Relaxed surfaces of GaGeK (P4/nmm)

Miller indices refer to the conventional cell with roughly a = 4.3 Å, c = 8.5 Å. A slab's termination, or an adsorbate's site, needn't be the most stable one. Unless it was free, the lattice is the bulk crystal's, which may come from another functional.

A (001) slab (4 Ga, 4 Ge and 4 K atoms), relaxed in r2SCAN+rVV10:
12
Lattice="4.3196 0 0 0 4.3196 0 0 0 29.1853" pbc="T T F"
K 3.24 3.24 7.726
Ge 1.08 1.08 9.022
Ga 3.24 1.08 10.557
Ga 1.08 3.24 10.557
Ge 3.24 3.24 12.093
K 1.08 1.08 13.337
K 3.24 3.24 15.849
Ge 1.08 1.08 17.093
Ga 3.24 1.08 18.629
Ga 1.08 3.24 18.629
Ge 3.24 3.24 20.163
K 1.08 1.08 21.459

A (112) slab (10 Ga, 10 Ge and 10 K atoms), relaxed in r2SCAN+rVV10:
30
Lattice="6.1089 0 0 0 10.1181 0 0 0 26.2213" pbc="T T F"
K 0 3.615 7.546
Ge 3.054 8.412 8.004
K 0 9.41 8.188
Ge 3.054 4.33 8.48
Ga 1.675 6.467 8.544
Ga 4.434 6.467 8.544
K 3.054 1.406 10.002
Ge 0 6.731 10.535
Ga 1.576 4.574 10.748
Ga 4.533 4.574 10.748
Ge 0 2.513 10.856
K 3.054 7.766 11.383
K 0 9.777 12.468
Ge 3.054 4.847 12.943
Ga 1.509 2.742 13.111
Ga 4.6 2.742 13.111
Ge 3.054 0.636 13.278
K 0 5.824 13.753
K 3.054 7.835 14.838
Ge 0 2.97 15.365
Ga 1.576 0.909 15.473
Ga 4.533 0.909 15.473
Ge 0 8.87 15.686
K 3.054 4.077 16.22
Ge 3.054 1.153 17.741
Ga 1.675 9.134 17.677
Ga 4.434 9.134 17.677
K 0 6.191 18.033
Ge 3.054 7.189 18.218
K 0 1.868 18.675

A (113) slab (12 Ga, 12 Ge and 12 K atoms), relaxed in r2SCAN+rVV10:
36
Lattice="6.1089 0 0 3.0544 12.2075 0 0 0 27.8057" pbc="T T F"
K 6.109 2.506 7.685
Ge 3.054 3.156 8.699
Ge 3.054 7.248 8.957
Ga 1.666 5.237 9.135
Ga 4.443 5.237 9.135
K 6.109 8.169 9.372
K 3.054 0.076 9.717
Ge 6.109 0.942 10.71
Ga 1.565 3.005 10.988
Ga 4.544 3.005 10.988
Ge 6.109 5.16 11.154
K 3.054 9.968 11.604
K 3.054 6.013 12.175
Ge 6.109 10.849 12.678
Ga 1.511 0.745 12.927
Ga 4.598 0.745 12.927
Ge 3.054 2.862 13.169
K 6.109 7.744 13.656
K 6.109 3.658 14.15
Ge 3.054 8.541 14.637
Ga 4.598 10.657 14.879
Ga 7.619 10.657 14.879
Ge 6.109 0.553 15.128
K 3.054 5.389 15.63
K 3.054 1.434 16.202
Ge 6.109 6.243 16.652
Ga 4.544 8.398 16.818
Ga 7.674 8.398 16.818
Ge 6.109 10.46 17.096
K 3.054 11.326 18.089
K 6.109 3.234 18.433
Ga 1.666 6.166 18.67
Ga 4.443 6.166 18.67
Ge 3.054 4.154 18.849
Ge 3.054 8.246 19.107
K 6.109 8.896 20.12
